Relaxed crystal structures

PtSn (P63/mmc), relaxed in PBEsol:
{"group": "P6_3/mmc", "cell": {"a": 4.124, "c": 5.439}, "sites": [["Pt", "2a", 0, 0, 0], ["Sn", "2c", "1/3", "2/3", 0.25]]}
